Relaxed structures from a DFT study of one H2 molecule on free-standing pristine graphene

They can include metastable forms, forms that only their symmetry keeps from distorting, and reference structures, such as a clean host or a free molecule. Many lattices were held, and may come from another functional. Learned potentials proposed many of the starting structures, and made any amorphous part.

A sheet (72 C and 2 H atoms), relaxed in r2SCAN+rVV10:
74
Lattice="14.7365 0 0 -7.3683 12.7622 0 0 0 14" pbc="T T F"
C 1.237 0.706 5.491
C 3.693 0.706 5.494
C 6.15 0.706 5.495
C 8.606 0.706 5.495
C 11.062 0.706 5.495
C 13.518 0.706 5.491
C 0.009 1.415 5.491
C 2.465 1.415 5.493
C 4.921 1.415 5.494
C 7.378 1.415 5.495
C 9.834 1.415 5.495
C 12.29 1.415 5.494
C 0.01 2.833 5.493
C 2.466 2.833 5.493
C 4.922 2.833 5.494
C 7.378 2.833 5.495
C 9.834 2.833 5.495
C 12.29 2.833 5.494
C -1.219 3.542 5.494
C 1.237 3.542 5.494
C 3.693 3.542 5.494
C 6.149 3.542 5.495
C 8.606 3.542 5.495
C 11.062 3.542 5.495
C -1.218 4.96 5.495
C 1.237 4.96 5.494
C 3.694 4.96 5.494
C 6.15 4.96 5.495
C 8.606 4.96 5.495
C 11.062 4.96 5.495
C -2.447 5.669 5.495
C 0.009 5.669 5.495
C 2.465 5.669 5.495
C 4.921 5.669 5.495
C 7.377 5.669 5.495
C 9.834 5.669 5.495
C -2.447 7.087 5.495
C 0.009 7.087 5.495
C 2.466 7.087 5.495
C 4.922 7.087 5.494
C 7.378 7.087 5.494
C 9.834 7.087 5.495
C -3.675 7.796 5.495
C -1.219 7.796 5.495
C 1.237 7.796 5.495
C 3.693 7.796 5.495
C 6.149 7.796 5.494
C 8.606 7.796 5.494
C -3.675 9.214 5.495
C -1.219 9.214 5.495
C 1.238 9.214 5.495
C 3.694 9.214 5.495
C 6.15 9.214 5.494
C 8.606 9.214 5.494
C -4.903 9.923 5.494
C -2.447 9.923 5.495
C 0.009 9.923 5.495
C 2.465 9.923 5.495
C 4.921 9.923 5.494
C 7.377 9.923 5.493
C -4.903 11.341 5.493
C -2.447 11.341 5.495
C 0.009 11.341 5.495
C 2.466 11.341 5.495
C 4.922 11.341 5.493
C 7.378 11.341 5.491
C 6.15 12.05 5.491
C -6.131 12.05 5.491
C -3.675 12.05 5.494
C -1.219 12.05 5.495
C 1.237 12.05 5.495
C 3.693 12.05 5.494
H 14.417 0.103 8.509
H -6.982 12.636 8.47
